Relaxed structures from a DFT study of these cases:
- an O vacancy near the interface of amorphous Al2O3 on amorphous In3GaZn2O8
- an O vacancy with added 2 F near the interface of amorphous Al2O3 on amorphous In3GaZn2O8

They can include metastable forms and reference structures, such as a clean host or a free molecule. Learned potentials proposed many of the starting structures, and made any amorphous part.

A periodic cell (Al52F2Ga10In30O157Zn20), relaxed in r2SCAN:
271
Lattice="11 0 0 0 11 0 0 0 26.1985" pbc="T T T"
O 0.342 10.078 0.206
O 7.531 9.47 0.253
In 8.262 3.514 0.376
In 2.554 3.761 0.632
O 5.555 7.157 0.629
Zn 6.904 0.229 0.812
Zn 3.577 0.354 0.761
O 9.217 5.189 1.022
Ga 5.739 5.267 1.052
In 3.475 7.46 1.094
In 9.387 9.109 1.098
O 5.967 3.196 1.154
O 1.321 7.734 1.155
O 3.858 5.223 1.42
In 0.087 6.034 1.415
Zn 0.051 2.439 1.612
O 9.183 2.251 1.723
O 3.272 9.689 1.736
O 3.296 2.047 1.911
Zn 1.335 9.71 1.957
O 1.034 4.004 2.265
O 9.44 7.495 2.438
O 5.856 0.118 2.451
O 0.865 0.808 2.565
O 8.861 10.515 2.6
Zn 8.458 5.721 2.731
In 5.339 2.131 2.807
O 6.52 5.635 2.775
O 3.934 7.28 3.162
Zn 4.14 5.2 3.42
Ga 10.343 0.106 3.512
Ga 2.35 1.546 3.469
Zn 8.877 2.727 3.55
O 0.575 6.529 3.633
O 0.256 9.449 3.647
In 4.294 9.468 3.564
O 7.162 1.974 3.964
O 9.444 4.507 4.037
O 4.714 3.534 4.224
Ga 10.192 7.743 4.15
O 6.159 8.933 4.222
In 7.28 10.704 4.176
O 3.564 0.385 4.285
In 0.655 4.455 4.322
Zn 2.322 7.137 4.299
O 10.021 1.483 4.638
In 6.434 6.899 4.594
O 2.671 5.303 4.832
O 1.772 2.589 4.875
O 8.548 7.136 5.057
O 2.972 8.726 5.241
Zn 1.198 9.487 5.388
O 8.824 10.146 5.642
In 6.335 2.883 5.66
O 6.861 4.997 5.705
O 10.851 8.111 5.93
O 6.38 0.5 6.03
Zn 4.34 0.5 6.057
In 8.97 5.001 6.089
In 3.171 3.882 6.174
O 0.12 4.855 6.323
O 5.207 6.968 6.316
In 9.137 1.03 6.519
Zn 1.187 1.588 6.499
O 4.534 2.371 6.627
O 8.145 2.963 6.803
In 8.876 8.409 6.917
O 1.194 10.662 6.87
Zn 0.405 6.579 7.082
In 3.907 8.277 7.154
Zn 5.89 5.492 7.344
O 10.626 1.973 7.504
O 4.314 10.324 7.637
O 2.136 2.844 7.715
O 9.374 6.427 7.694
O 1.802 7.775 7.885
O 4.201 4.722 8.085
O 7.19 8.764 8.116
In 6.45 10.781 8.06
Ga 0.917 9.478 8.221
O 8.382 0.577 8.476
In 4.002 2.56 8.709
O 10.181 9.145 8.831
O 5.967 1.748 8.94
In 7.813 2.802 8.917
O 6.864 4.844 8.954
In 0.377 3.012 9.061
Zn 8.657 5.643 9.312
O 4.374 8.071 9.289
O 9.496 3.9 9.79
Zn 2.312 7.533 9.825
O 1.791 9.686 9.842
In 3.921 10.146 9.873
O 3.222 1.12 10.029
In 4.874 5.207 10.059
In 6.57 8.226 10.06
In 9.246 0.126 10.305
O 6.036 10.284 10.253
O 10.835 1.404 10.438
O 1.793 3.685 10.386
Ga 10.184 8.089 10.405
O 8.534 7.223 10.507
O 0.56 6.927 10.643
Zn 1.455 0.439 10.701
O 4.625 3.266 10.729
Zn 5.981 1.678 10.95
O 7.976 1.768 10.959
O 3.213 6.28 11.028
O 6.034 6.48 11.22
Ga 3.007 2.703 11.568
O 9.916 9.543 11.614
In 1.428 5.26 11.736
In 9.347 3.041 11.934
O 3.631 9.491 11.99
Zn 7.924 6.387 12.233
In 4.454 7.45 12.301
O 2.068 1.284 12.35
O 5.162 1.251 12.646
O 6.185 8.646 12.589
O 10.843 4.276 12.699
O 7.96 4.53 12.678
Zn 5.382 10.377 12.695
O 2.809 4.07 12.809
O 10.001 1.454 13.318
Ga 9.932 8.97 13.417
O 8.602 7.68 13.554
In 2.371 9.359 13.646
Ga 0.829 1.411 13.658
O 0.563 8.16 13.812
O 3.376 7.502 14.007
Ga 5.764 1.956 14.21
O 5.473 3.824 14.18
Al 7.221 4.161 14.219
Zn 3.634 4.436 14.416
O 7.558 2.39 14.451
Al 0.031 4.271 14.458
In 7.029 8.631 14.521
O 6.268 10.551 14.637
O 1.238 10.852 14.551
F 9.829 5.717 14.67
O 1.311 5.432 14.829
O 0.915 2.774 14.851
O 9.387 9.977 14.901
Al 0.717 7.063 15.227
In 9.143 1.185 15.267
O 7.26 5.604 15.322
F 9.542 3.601 15.369
O 3.13 9.439 15.674
O 3.993 5.794 15.874
Al 3.65 7.673 15.862
O 5.608 7.672 15.863
O 5.186 1.57 15.965
Al 8.807 6.388 16.073
O 10.291 7.433 16.212
Al 1.853 10.529 16.247
Al 6.117 0.09 16.298
O 2.965 3.545 16.296
Al 5.709 5.819 16.34
Al 9.754 9.095 16.441
Al 2.241 5.253 16.541
O 1.972 7.132 16.455
Al 1.242 2.592 16.632
O 8.056 8.251 16.55
O 7.826 0.344 16.796
O 2.174 1.122 16.855
O 10.442 1.9 16.946
Al 4.478 2.889 16.968
O 0.31 9.847 16.962
O 0.54 4.274 17.06
O 5.71 4.17 17.175
Al 9.765 3.566 17.339
O 8.853 5.17 17.398
O 5.509 9.838 17.362
Al 6.455 8.228 17.461
O 8.018 2.867 17.781
O 6.584 6.396 17.909
O 3.983 7.764 17.885
Al 7.261 4.455 18.037
O 2.619 10.246 18.236
Al 7.9 1.223 18.344
O 2.485 5.312 18.339
Al 4.118 9.421 18.362
O 4.201 2.062 18.479
Al 2.56 1.124 18.712
O 1.432 2.575 18.727
Al 0.853 9.639 18.664
Al 2.687 6.973 18.822
Al 1.077 4.39 19.02
O 6.443 0.604 19.157
O 10.154 3.507 19.17
O 1.32 8.023 19.168
O 6.8 8.547 19.207
O 10.118 9.113 19.205
O 9.282 0.879 19.387
Al 10.848 1.847 19.42
O 0.016 5.765 19.441
O 0.785 0.222 19.53
Al 7.186 6.805 19.651
O 7.473 4.765 19.807
Al 9.413 5.044 19.94
Al 10.645 7.454 19.869
Al 5.065 1.569 19.971
O 8.898 6.825 19.983
O 4.528 9.397 20.146
Al 6.364 10.001 20.284
Al 9.453 10.347 20.252
O 3.34 0.905 20.409
O 3.406 6.796 20.464
O 1.824 4.309 20.836
O 5.909 6.415 20.844
O 5.9 2.865 20.957
O 7.951 10.194 21.069
O 0.415 1.926 21.205
Al 6.101 4.667 21.294
Al 4.785 7.78 21.255
Al 0.925 0.222 21.425
O 5.559 0.394 21.394
O 2.054 9.853 21.542
Al 3.772 10.505 21.485
O 9.778 4.668 21.634
Al 2.907 5.517 21.561
O 0.093 7.469 21.601
O 10.398 10.405 21.716
Al 1.342 3.111 22.037
O 6.13 8.794 21.967
O 4.327 4.605 22.174
Al 6.466 1.716 22.292
Al 1.66 8.169 22.355
Al 0.069 5.783 22.502
O 3.59 8.261 22.558
O 8.135 2.271 22.686
O 1.851 6.314 22.735
Al 7.522 9.566 22.658
O 7.149 4.853 22.812
Al 8.769 4.049 22.95
O 2.734 2.429 22.976
O 0.613 4.054 23.295
O 3.949 10.921 23.297
O 0.975 0.439 23.42
Al 10.43 10.006 23.416
Al 4.103 3.431 23.493
O 8.951 8.908 23.474
O 7.011 0.078 23.59
O 5.551 2.409 23.679
O 9.843 5.919 23.797
Al 2.613 0.88 23.86
O 0.716 8.808 23.853
O 4.965 6.42 24.101
Al 8.464 1.434 24.248
Al 6.52 5.754 24.228
Al 4.099 7.891 24.191
Al 9.221 7.393 24.428
Al 5.376 10.793 24.353
O 9.797 0.312 24.566
O 9.304 3.379 24.585
O 7.52 7.11 24.837
O 5.343 9.085 24.811
Al 0.036 3.876 24.93
O 3.974 3.403 25.284
O 2.781 8.04 25.34
Al 0.495 0.622 25.352
O 2.317 0.647 25.542
Al 5.653 2.6 25.588
O 6.566 4.594 25.57
Al 0.986 8.416 25.62
O 7.426 1.781 25.659
O 5.156 0.765 25.829
O 0.412 2.349 25.847
O 10.224 7.786 25.822
Al 6.511 8.204 25.822
O 0.992 4.963 25.954

A periodic cell (Al52F2Ga10In30O157Zn20), relaxed in r2SCAN:
271
Lattice="11 0 0 0 11 0 0 0 26.1985" pbc="T T T"
O 0.358 10.078 0.204
O 7.539 9.473 0.252
In 8.241 3.529 0.403
In 2.553 3.751 0.634
O 5.543 7.158 0.611
Zn 6.945 0.239 0.824
Zn 3.615 0.348 0.799
O 9.232 5.195 1.003
Ga 5.732 5.273 1.044
In 3.473 7.46 1.097
In 9.399 9.116 1.087
O 5.987 3.205 1.153
O 1.326 7.74 1.156
O 3.855 5.221 1.413
In 0.097 6.041 1.43
Zn 0.047 2.447 1.626
O 9.182 2.253 1.718
O 3.282 9.676 1.741
O 3.303 2.055 1.919
Zn 1.346 9.72 1.955
O 1.041 4 2.27
O 5.85 0.126 2.435
O 9.448 7.501 2.419
O 0.867 0.809 2.55
O 8.854 10.534 2.568
Zn 8.462 5.739 2.712
In 5.342 2.138 2.799
O 6.53 5.642 2.751
O 3.938 7.266 3.163
Zn 4.125 5.196 3.414
Ga 10.334 0.112 3.491
Ga 2.342 1.554 3.467
Zn 8.87 2.741 3.543
O 0.572 6.529 3.626
O 0.246 9.456 3.628
In 4.286 9.46 3.576
O 7.166 1.977 3.949
O 9.444 4.52 4.012
Ga 10.191 7.75 4.135
O 4.716 3.539 4.207
O 6.162 8.925 4.19
In 7.266 10.707 4.153
O 3.535 0.372 4.273
In 0.653 4.45 4.318
Zn 2.318 7.134 4.296
O 10.047 1.507 4.605
In 6.423 6.893 4.573
O 2.663 5.302 4.825
O 1.771 2.593 4.876
O 8.541 7.143 5.025
O 2.961 8.723 5.229
Zn 1.193 9.5 5.364
In 6.315 2.883 5.639
O 8.828 10.162 5.588
O 6.851 5.002 5.683
O 10.848 8.121 5.91
Zn 4.294 0.511 6.045
O 6.325 0.489 5.975
In 8.961 5.003 6.06
In 3.151 3.903 6.19
O 0.113 4.851 6.309
O 5.188 6.965 6.291
In 9.166 1.045 6.471
Zn 1.182 1.598 6.504
O 4.51 2.383 6.609
O 8.145 2.958 6.739
O 1.202 10.667 6.849
In 8.867 8.42 6.876
Zn 0.392 6.579 7.061
In 3.899 8.271 7.144
Zn 5.875 5.496 7.324
O 10.627 1.961 7.525
O 9.369 6.435 7.647
O 4.283 10.32 7.616
O 2.123 2.849 7.716
O 1.801 7.768 7.857
In 6.422 10.772 7.995
O 4.184 4.733 8.073
O 7.175 8.764 8.062
Ga 0.932 9.475 8.194
O 8.357 0.56 8.374
In 3.989 2.566 8.7
In 7.791 2.775 8.846
O 10.183 9.161 8.787
O 5.949 1.735 8.877
O 6.847 4.823 8.915
In 0.386 3.018 9.092
Zn 8.653 5.608 9.244
O 4.374 8.072 9.28
O 9.452 3.853 9.701
Zn 2.297 7.504 9.796
O 1.8 9.667 9.821
In 3.926 10.14 9.861
O 3.232 1.114 10.026
In 6.579 8.238 10.024
In 9.281 0.054 10.145
In 4.876 5.184 10.052
O 6.04 10.301 10.195
O 10.833 1.366 10.402
O 1.879 3.694 10.358
O 8.525 7.21 10.391
Ga 10.184 8.06 10.354
O 0.547 6.881 10.576
Zn 1.455 0.416 10.68
O 4.663 3.235 10.711
Zn 5.97 1.592 10.892
O 7.959 1.651 10.868
O 3.224 6.283 11.017
O 6.037 6.482 11.179
Ga 3.028 2.671 11.548
O 9.907 9.54 11.514
In 9.261 2.901 11.844
In 1.469 5.268 11.771
O 3.678 9.556 11.995
Zn 7.912 6.331 12.094
In 4.455 7.494 12.246
O 2.088 1.231 12.336
O 10.895 3.941 12.371
O 6.184 8.66 12.546
O 8.019 4.509 12.64
O 5.285 1.296 12.692
O 2.909 4.016 12.818
Zn 5.434 10.408 12.768
O 9.998 1.377 13.328
O 8.604 7.673 13.313
Ga 9.922 8.968 13.32
Ga 0.822 1.358 13.618
O 0.641 8.335 13.614
In 2.438 9.452 13.649
O 0.986 5.596 13.948
O 3.402 7.512 13.974
Al 0.096 4.134 14.076
Ga 5.88 2.085 14.217
O 5.663 3.948 14.263
Al 7.48 4.233 14.289
Zn 3.79 4.485 14.352
O 7.687 2.44 14.536
In 7.075 8.511 14.457
O 6.324 10.457 14.641
O 1.284 10.894 14.616
O 0.991 2.806 14.736
Al 0.726 7.035 14.834
F 9.571 4.269 14.915
O 9.444 9.879 14.891
In 9.127 1.02 15.237
O 7.386 5.666 15.404
O 10.115 7.209 15.5
O 3.057 9.355 15.724
Al 3.61 7.6 15.822
O 5.228 1.572 15.928
O 4.016 5.736 15.892
O 5.584 7.629 15.869
O 1.869 6.863 16.157
Al 6.119 0.053 16.267
O 2.984 3.51 16.306
Al 5.766 5.794 16.322
Al 1.815 10.488 16.309
Al 8.747 6.495 16.446
Al 9.848 8.828 16.368
Al 1.232 2.613 16.516
O 8.012 8.276 16.453
O 10.384 2.042 16.679
Al 2.321 5.181 16.684
O 7.804 0.321 16.805
O 2.055 1.115 16.908
Al 4.507 2.851 16.977
O 0.613 4.294 17.003
O 0.299 9.705 16.995
O 5.718 4.164 17.221
O 5.469 9.819 17.347
Al 9.797 3.55 17.421
Al 6.465 8.252 17.427
O 8.874 5.077 17.494
O 8.032 2.818 17.821
F 9.81 7.532 17.772
O 6.692 6.408 17.888
O 3.862 7.725 17.853
Al 7.263 4.377 18.097
O 2.591 10.244 18.247
Al 4.077 9.386 18.34
Al 7.902 1.174 18.356
O 2.511 5.31 18.435
O 4.192 2.018 18.477
Al 0.832 9.637 18.746
Al 2.514 1.123 18.752
O 1.421 2.599 18.809
Al 2.694 6.962 18.947
Al 1.1 4.383 19.118
O 1.315 7.989 19.147
O 6.442 0.577 19.171
O 10.173 3.484 19.205
O 6.809 8.549 19.184
O 9.315 0.904 19.398
O 0.009 5.731 19.488
O 10.217 9.194 19.474
O 0.821 0.266 19.583
Al 10.882 1.868 19.565
Al 7.193 6.822 19.668
O 7.468 4.721 19.846
Al 10.603 7.449 19.837
Al 5.052 1.536 19.99
Al 9.405 5.031 19.991
O 8.874 6.792 20.101
O 4.516 9.361 20.132
Al 6.355 9.987 20.282
O 3.334 0.887 20.438
Al 9.451 10.424 20.361
O 3.407 6.793 20.549
O 5.896 6.394 20.819
O 1.837 4.329 20.912
O 5.893 2.831 20.976
O 7.925 10.227 21.093
O 0.425 1.946 21.303
Al 6.112 4.644 21.297
Al 4.802 7.771 21.286
O 5.544 0.357 21.403
Al 0.934 0.235 21.514
Al 3.76 10.466 21.509
O 0.117 7.429 21.594
O 2.022 9.84 21.551
O 9.807 4.623 21.663
Al 2.924 5.523 21.657
O 10.359 10.533 21.832
O 6.157 8.764 21.955
Al 1.365 3.128 22.113
O 4.349 4.595 22.203
Al 6.479 1.672 22.313
Al 1.641 8.171 22.37
Al 0.079 5.785 22.52
O 3.603 8.324 22.562
O 8.142 2.277 22.699
Al 7.514 9.572 22.675
O 7.152 4.859 22.815
O 1.87 6.34 22.811
O 2.756 2.436 23.015
Al 8.77 4.062 22.973
O 0.64 4.085 23.348
O 3.952 10.923 23.321
O 1.017 0.451 23.479
Al 4.134 3.421 23.515
O 8.941 8.914 23.498
Al 10.407 10.016 23.486
O 6.999 0.082 23.584
O 5.566 2.39 23.695
O 9.821 5.906 23.798
Al 2.648 0.897 23.916
O 0.703 8.815 23.862
O 4.967 6.452 24.052
Al 6.512 5.767 24.221
Al 4.101 7.921 24.194
Al 8.52 1.502 24.278
Al 9.215 7.387 24.436
Al 5.384 10.805 24.37
O 9.813 0.337 24.619
O 9.314 3.365 24.6
O 7.515 7.113 24.843
O 5.354 9.096 24.815
Al 0.037 3.898 24.968
O 3.993 3.403 25.299
O 2.786 8.057 25.341
Al 0.526 0.638 25.382
O 2.344 0.672 25.596
Al 5.667 2.593 25.597
O 6.559 4.606 25.561
Al 0.992 8.416 25.624
O 7.438 1.79 25.666
O 5.171 0.77 25.846
O 10.229 7.787 25.817
Al 6.515 8.212 25.828
O 0.44 2.372 25.866
O 1.002 4.987 25.975

A periodic cell (Al52F2Ga10In30O157Zn20), relaxed in r2SCAN:
271
Lattice="11 0 0 0 11 0 0 0 26.1985" pbc="T T T"
O 0.355 10.125 0.192
In 8.311 3.493 0.294
O 7.515 9.44 0.26
In 2.534 3.777 0.594
O 5.576 7.111 0.614
Zn 6.855 0.192 0.818
Zn 3.536 0.392 0.754
O 9.244 5.184 0.991
Ga 5.742 5.225 1.05
In 3.494 7.457 1.086
In 9.379 9.133 1.122
O 5.95 3.176 1.155
O 1.341 7.771 1.171
O 3.858 5.216 1.419
In 0.102 6.067 1.416
Zn 0.04 2.501 1.561
O 9.174 2.27 1.717
O 3.281 9.718 1.721
O 3.301 2.078 1.907
Zn 1.34 9.739 1.938
O 1.031 4.041 2.259
O 5.853 0.12 2.48
O 0.863 0.854 2.538
O 9.434 7.502 2.457
O 8.859 10.539 2.608
Zn 8.466 5.709 2.688
In 5.334 2.141 2.826
O 6.53 5.625 2.778
O 3.968 7.302 3.147
Ga 2.348 1.571 3.447
Zn 4.155 5.218 3.408
Ga 10.355 0.153 3.482
Zn 8.876 2.761 3.536
In 4.329 9.511 3.534
O 0.596 6.568 3.642
O 0.258 9.488 3.634
O 7.166 1.995 3.969
O 9.455 4.536 4.032
O 4.721 3.558 4.248
Ga 10.202 7.769 4.158
O 6.182 8.95 4.221
In 7.299 10.723 4.191
O 3.58 0.43 4.279
In 0.67 4.491 4.312
Zn 2.354 7.171 4.282
O 10.02 1.509 4.629
In 6.467 6.917 4.582
O 2.695 5.34 4.835
O 1.785 2.622 4.851
O 8.569 7.17 5.09
O 3.022 8.761 5.216
Zn 1.238 9.511 5.348
In 6.37 2.9 5.679
O 6.883 5.016 5.705
O 8.827 10.168 5.67
O 10.883 8.157 5.931
O 6.398 0.525 6.037
Zn 4.351 0.534 6.058
In 3.222 3.873 6.118
In 8.995 5.041 6.084
O 0.14 4.885 6.316
O 5.298 7.035 6.353
In 9.159 1.056 6.518
Zn 1.224 1.603 6.46
O 4.572 2.393 6.655
O 8.19 2.994 6.813
O 1.29 10.686 6.831
In 8.901 8.444 6.943
Zn 0.451 6.617 7.053
In 3.965 8.332 7.135
Zn 5.933 5.518 7.344
O 10.68 1.937 7.5
O 4.348 10.362 7.649
O 2.174 2.864 7.676
O 9.425 6.47 7.697
O 1.882 7.819 7.837
O 4.266 4.76 8.116
In 6.481 10.844 8.07
O 7.264 8.839 8.219
Ga 0.979 9.514 8.181
O 8.419 0.624 8.494
In 4.012 2.638 8.745
O 10.246 9.2 8.812
O 5.993 1.825 8.935
In 7.868 2.829 8.936
In 0.435 2.986 9.042
O 6.954 4.871 8.953
Zn 8.741 5.672 9.312
O 4.433 8.148 9.354
O 9.592 3.928 9.791
Zn 2.456 7.601 9.759
O 1.854 9.734 9.805
In 3.974 10.195 9.886
O 3.295 1.158 10.094
In 5.04 5.203 10.064
In 6.701 8.354 10.191
In 9.28 0.157 10.327
O 1.988 3.577 10.302
O 6.064 10.427 10.26
O 10.877 1.42 10.436
Ga 10.256 8.136 10.37
O 0.669 6.991 10.481
O 8.637 7.236 10.531
Zn 1.488 0.44 10.705
O 4.715 3.308 10.803
Zn 6.039 1.608 10.955
O 8.022 1.809 10.963
O 3.314 6.259 10.981
O 6.149 6.506 11.238
In 1.495 5.268 11.358
Ga 3.173 2.565 11.636
O 9.995 9.546 11.626
In 9.441 3.052 11.969
O 3.567 9.478 12.074
Zn 8.012 6.323 12.239
In 4.542 7.534 12.189
O 2.018 1.277 12.366
O 0.102 4.244 12.512
O 6.218 8.791 12.48
O 4.959 1.362 12.624
O 8.142 4.515 12.773
O 2.776 3.993 12.913
Zn 5.216 10.453 12.866
O 9.956 1.39 13.279
Ga 9.93 8.914 13.43
O 8.569 7.664 13.531
Ga 0.745 1.143 13.649
In 2.279 9.029 13.668
Al 1.217 3.955 13.832
O 0.479 7.924 13.818
O 3.537 7.209 13.944
Ga 5.606 2.179 14.142
Zn 3.882 5.077 14.123
O 5.582 4.048 14.169
O 7.435 2.271 14.262
Al 7.463 4.117 14.365
In 7.001 8.583 14.508
O 1.167 10.604 14.494
O 6.128 10.447 14.63
O 0.966 2.56 14.781
O 1.502 5.323 14.806
F 9.967 5.743 14.855
O 9.359 9.953 14.879
In 9.025 1.206 15.218
Al 0.506 6.765 15.258
O 7.31 5.65 15.385
F 8.991 3.638 15.471
O 3.077 9.298 15.614
O 5.111 1.61 15.872
O 5.581 7.649 15.875
O 4.011 5.748 15.993
Al 3.612 7.582 15.951
Al 6.01 0.103 16.242
Al 8.828 6.346 16.179
Al 1.807 10.423 16.221
O 2.877 3.466 16.377
Al 5.749 5.796 16.37
O 1.89 7.026 16.401
O 10.257 7.434 16.372
Al 9.714 9.092 16.44
Al 2.26 5.162 16.548
Al 1.186 2.548 16.605
O 8.011 8.31 16.553
O 7.713 0.37 16.749
O 2.081 1.033 16.812
O 10.354 1.915 16.802
Al 4.423 2.884 16.955
O 0.254 9.844 16.976
O 0.483 4.237 17.071
O 5.704 4.133 17.195
Al 9.703 3.553 17.296
O 5.437 9.847 17.351
O 8.822 5.16 17.538
Al 6.436 8.249 17.452
O 7.972 2.829 17.852
O 6.555 6.401 17.937
O 3.905 7.746 17.88
Al 7.225 4.403 18.102
O 2.575 10.19 18.208
Al 7.853 1.174 18.336
O 4.175 1.971 18.429
O 2.445 5.271 18.353
Al 4.083 9.393 18.384
Al 2.51 1.065 18.666
O 1.374 2.504 18.704
Al 0.8 9.603 18.666
Al 2.628 6.931 18.825
Al 1.017 4.343 18.983
O 6.421 0.554 19.192
O 10.124 3.465 19.183
O 1.275 7.99 19.171
O 6.768 8.551 19.206
O 10.082 9.08 19.234
O 9.26 0.829 19.359
O 0.754 0.179 19.547
Al 10.817 1.817 19.458
O 10.99 5.726 19.49
Al 7.155 6.808 19.655
Al 5.015 1.516 19.942
O 7.425 4.73 19.857
Al 9.376 5.016 19.946
Al 10.609 7.422 19.885
O 8.861 6.801 20.005
O 4.497 9.366 20.159
Al 6.341 9.974 20.31
Al 9.426 10.318 20.269
O 3.309 0.851 20.384
O 3.386 6.774 20.447
O 1.821 4.253 20.803
O 5.88 6.4 20.844
O 5.84 2.834 20.921
O 7.929 10.171 21.1
O 0.386 1.893 21.225
Al 6.061 4.649 21.271
Al 4.753 7.752 21.251
Al 0.901 0.188 21.427
O 5.514 0.359 21.421
Al 2.89 5.473 21.518
Al 3.737 10.47 21.499
O 0.068 7.446 21.616
O 2.026 9.822 21.558
O 9.7 4.676 21.688
O 10.373 10.386 21.734
Al 1.346 3.079 22.023
O 6.116 8.752 21.961
Al 6.383 1.715 22.245
O 4.309 4.577 22.155
Al 1.645 8.135 22.36
Al 0.087 5.757 22.498
O 3.582 8.245 22.561
O 8.079 2.136 22.683
O 1.869 6.294 22.696
Al 7.522 9.475 22.665
O 7.107 4.771 22.793
O 2.739 2.39 22.949
Al 8.673 3.871 22.878
O 0.647 4.052 23.256
O 3.908 10.88 23.327
O 0.949 0.417 23.442
Al 10.44 9.98 23.433
Al 4.085 3.413 23.483
O 8.967 8.854 23.483
O 6.994 10.954 23.647
O 5.529 2.373 23.669
Al 2.586 0.874 23.87
O 0.721 8.783 23.866
O 10.124 5.957 23.97
O 4.986 6.386 24.085
Al 8.304 1.193 24.219
Al 6.533 5.7 24.216
Al 4.096 7.842 24.184
Al 5.335 10.731 24.372
O 9.251 3.524 24.531
Al 9.284 7.367 24.471
O 9.758 0.273 24.567
O 7.561 7.049 24.818
O 5.34 9.026 24.816
Al 10.955 4.105 24.861
Al 0.442 0.708 25.342
O 3.973 3.401 25.27
O 2.788 8.024 25.341
O 2.274 0.771 25.561
O 7.41 1.745 25.647
Al 5.646 2.591 25.588
O 6.559 4.544 25.561
Al 0.995 8.438 25.634
O 5.138 0.738 25.829
O 0.31 2.456 25.792
Al 6.534 8.15 25.804
O 10.225 7.831 25.884
O 1.029 5.032 25.953
